Relaxed structures: Fm-3m Al(100) on C2/c Ta2O5(100)

10 cells of Al(100) on 3 of Ta2O5(100), with [011] along [001]; the film is strained by +3.2% and −2.0% in the plane and −0.4% along its normal. The learned potential PET-MAD placed the film on the substrate, for up to three pairs of terminations. DFT then relaxed up to 6 Å on each side of the interface, with the rest of the substrate held and the rest of the film rigid, and the same atoms of each slab alone.

The interface (Al60O90Ta36), relaxed in r2SCAN+rVV10:
186
Lattice="0 5.5109 0 -14.5134 0 0 0 0 43.2" pbc="T T F"
O -9.824 2.388 6.864
O -4.986 2.388 6.864
O -0.148 2.388 6.864
O -14.376 5.141 6.866
O -9.538 5.141 6.866
O -4.7 5.141 6.866
Ta -10.759 0.892 7.672
Ta -5.921 0.892 7.672
Ta -1.083 0.892 7.672
O -12.244 2.119 7.679
O -7.406 2.119 7.679
O -2.568 2.119 7.679
Ta -13.44 3.646 7.673
Ta -8.602 3.646 7.673
Ta -3.764 3.646 7.673
O -11.958 4.876 7.678
O -7.12 4.876 7.678
O -2.282 4.876 7.678
O -10.171 0.986 9.467
O -5.333 0.986 9.467
O -0.495 0.986 9.467
O -14.022 3.737 9.469
O -9.184 3.737 9.469
O -4.346 3.737 9.469
O -12.374 0.108 10.807
O -7.536 0.108 10.807
O -2.699 0.108 10.807
O -11.815 2.864 10.806
O -6.977 2.864 10.806
O -2.139 2.864 10.806
Ta -10.869 1.339 11.201
Ta -6.031 1.339 11.201
Ta -1.193 1.339 11.201
Ta -13.318 4.095 11.201
Ta -8.48 4.095 11.201
Ta -3.643 4.095 11.201
O -14.166 2.291 12.015
O -9.328 2.291 12.015
O -4.49 2.291 12.015
O -10.023 5.046 12.015
O -5.186 5.046 12.015
O -0.348 5.046 12.015
O -11.747 1.221 13.12
O -6.909 1.221 13.12
O -2.071 1.221 13.12
O -12.442 3.976 13.12
O -7.604 3.976 13.12
O -2.767 3.976 13.12
Ta -13.282 2.188 13.937
Ta -8.444 2.188 13.937
Ta -3.607 2.188 13.937
Ta -10.907 4.943 13.937
Ta -6.069 4.943 13.937
Ta -1.231 4.943 13.937
O -14.24 0.659 14.322
O -9.402 0.659 14.322
O -4.565 0.659 14.322
O -9.949 3.414 14.322
O -5.111 3.414 14.322
O -0.273 3.414 14.322
O -12.554 2.548 15.667
O -7.716 2.548 15.667
O -2.879 2.548 15.667
O -11.635 5.304 15.667
O -6.797 5.304 15.667
O -1.959 5.304 15.667
O -9.949 1.682 17.012
O -5.111 1.682 17.012
O -0.273 1.682 17.012
O -14.24 4.437 17.012
O -9.402 4.437 17.012
O -4.565 4.437 17.012
Ta -10.907 0.153 17.398
Ta -6.069 0.153 17.398
Ta -1.231 0.153 17.398
Ta -13.282 2.908 17.398
Ta -8.444 2.908 17.398
Ta -3.607 2.908 17.398
O -12.442 1.12 18.215
O -7.604 1.12 18.215
O -2.767 1.12 18.215
O -11.747 3.876 18.215
O -6.909 3.876 18.215
O -2.071 3.876 18.215
O -10.019 0.059 19.32
O -5.182 0.054 19.321
O -0.347 0.056 19.317
O -14.165 2.812 19.317
O -9.331 2.809 19.321
O -4.494 2.814 19.32
Ta -13.331 1.031 20.142
Ta -8.484 1.03 20.139
Ta -3.637 1.025 20.112
Ta -10.876 3.781 20.111
Ta -6.029 3.785 20.138
Ta -1.182 3.787 20.142
O -11.839 2.266 20.547
O -6.995 2.264 20.542
O -2.158 2.265 20.539
O -12.356 5.02 20.539
O -7.517 5.02 20.542
O -2.674 5.022 20.547
O -14.103 1.339 21.874
O -9.222 1.358 21.891
O -4.403 1.368 21.857
O -10.107 4.123 21.855
O -5.289 4.114 21.889
O -0.408 4.094 21.873
O -11.872 0.504 23.322
O -2.636 3.26 23.323
O -7.072 0.366 23.429
O -2.079 0.503 23.4
O -7.437 3.121 23.428
O -12.429 3.258 23.399
Ta -3.604 1.654 23.529
Ta -10.904 4.409 23.528
Ta -13.402 1.647 23.615
Ta -8.53 1.598 23.639
Ta -5.977 4.353 23.639
Ta -1.106 4.402 23.615
O -4.519 0.009 24.397
O -9.99 2.766 24.397
O -9.548 0.02 24.525
O -0.409 2.618 24.499
O -4.961 2.776 24.526
O -14.1 5.374 24.499
Al -1.454 2.459 26.089
Al -13.051 5.215 26.088
Al -10.127 2.614 26.243
Al -4.374 5.37 26.242
Al -4.312 2.608 26.294
Al -10.191 5.364 26.295
Al -7.344 2.37 26.434
Al -7.161 5.126 26.436
Al -12.877 2.414 26.483
Al -1.625 5.17 26.484
Al -0.005 1.069 28.192
Al -14.497 3.825 28.192
Al -11.586 1.037 28.349
Al -8.72 1.068 28.329
Al -5.776 1.08 28.279
Al -2.926 1.091 28.334
Al -11.575 3.847 28.333
Al -8.726 3.835 28.281
Al -5.781 3.824 28.327
Al -2.916 3.792 28.35
Al -13.054 2.454 30.276
Al -10.16 2.462 30.277
Al -7.267 2.461 30.3
Al -4.361 2.454 30.31
Al -1.417 2.456 30.27
Al -13.084 5.211 30.27
Al -10.141 5.21 30.309
Al -7.234 5.216 30.3
Al -4.342 5.218 30.277
Al -1.447 5.21 30.276
Al -14.507 1.077 32.302
Al -11.605 1.077 32.302
Al -8.702 1.077 32.302
Al -5.799 1.077 32.302
Al -2.897 1.077 32.302
Al -14.507 3.833 32.302
Al -11.605 3.833 32.302
Al -8.702 3.833 32.302
Al -5.799 3.833 32.302
Al -2.897 3.833 32.302
Al -13.056 2.452 34.305
Al -10.154 2.452 34.305
Al -7.251 2.452 34.305
Al -4.348 2.452 34.305
Al -1.446 2.452 34.305
Al -13.056 5.208 34.305
Al -10.154 5.208 34.305
Al -7.251 5.208 34.305
Al -4.348 5.208 34.305
Al -1.446 5.208 34.305
Al -14.508 1.074 36.326
Al -11.605 1.074 36.326
Al -8.703 1.074 36.326
Al -5.8 1.074 36.326
Al -2.897 1.074 36.326
Al -14.508 3.83 36.326
Al -11.605 3.83 36.326
Al -8.703 3.83 36.326
Al -5.8 3.83 36.326
Al -2.897 3.83 36.326

The strained slab of Fm-3m Al(100) alone (Al60), relaxed in r2SCAN+rVV10:
60
Lattice="0 5.5109 0 -14.5134 0 0 0 0 24" pbc="T T F"
Al -13.047 2.511 6.971
Al -10.144 2.511 6.971
Al -7.241 2.511 6.971
Al -4.339 2.511 6.971
Al -1.436 2.511 6.971
Al -13.047 5.267 6.971
Al -10.144 5.267 6.971
Al -7.241 5.267 6.971
Al -4.339 5.267 6.971
Al -1.436 5.267 6.971
Al -14.498 1.133 8.992
Al -11.596 1.133 8.992
Al -8.693 1.133 8.992
Al -5.79 1.133 8.992
Al -2.888 1.133 8.992
Al -14.498 3.888 8.992
Al -11.596 3.888 8.992
Al -8.693 3.888 8.992
Al -5.79 3.888 8.992
Al -2.888 3.888 8.992
Al -13.047 2.512 10.994
Al -10.144 2.512 10.994
Al -7.242 2.512 10.994
Al -4.339 2.512 10.994
Al -1.436 2.512 10.994
Al -13.047 5.267 10.994
Al -10.144 5.267 10.994
Al -7.242 5.267 10.994
Al -4.339 5.267 10.994
Al -1.436 5.267 10.994
Al -14.498 1.136 13.005
Al -11.595 1.136 13.005
Al -8.692 1.136 13.005
Al -5.79 1.136 13.005
Al -2.887 1.136 13.005
Al -14.498 3.891 13.005
Al -11.595 3.891 13.005
Al -8.692 3.891 13.005
Al -5.79 3.891 13.005
Al -2.887 3.891 13.005
Al -13.047 2.511 15.008
Al -10.144 2.511 15.008
Al -7.242 2.511 15.008
Al -4.339 2.511 15.008
Al -1.436 2.511 15.008
Al -13.047 5.266 15.008
Al -10.144 5.266 15.008
Al -7.242 5.266 15.008
Al -4.339 5.266 15.008
Al -1.436 5.266 15.008
Al -14.499 1.133 17.029
Al -11.596 1.133 17.029
Al -8.693 1.133 17.029
Al -5.791 1.133 17.029
Al -2.888 1.133 17.029
Al -14.499 3.888 17.029
Al -11.596 3.888 17.029
Al -8.693 3.888 17.029
Al -5.791 3.888 17.029
Al -2.888 3.888 17.029
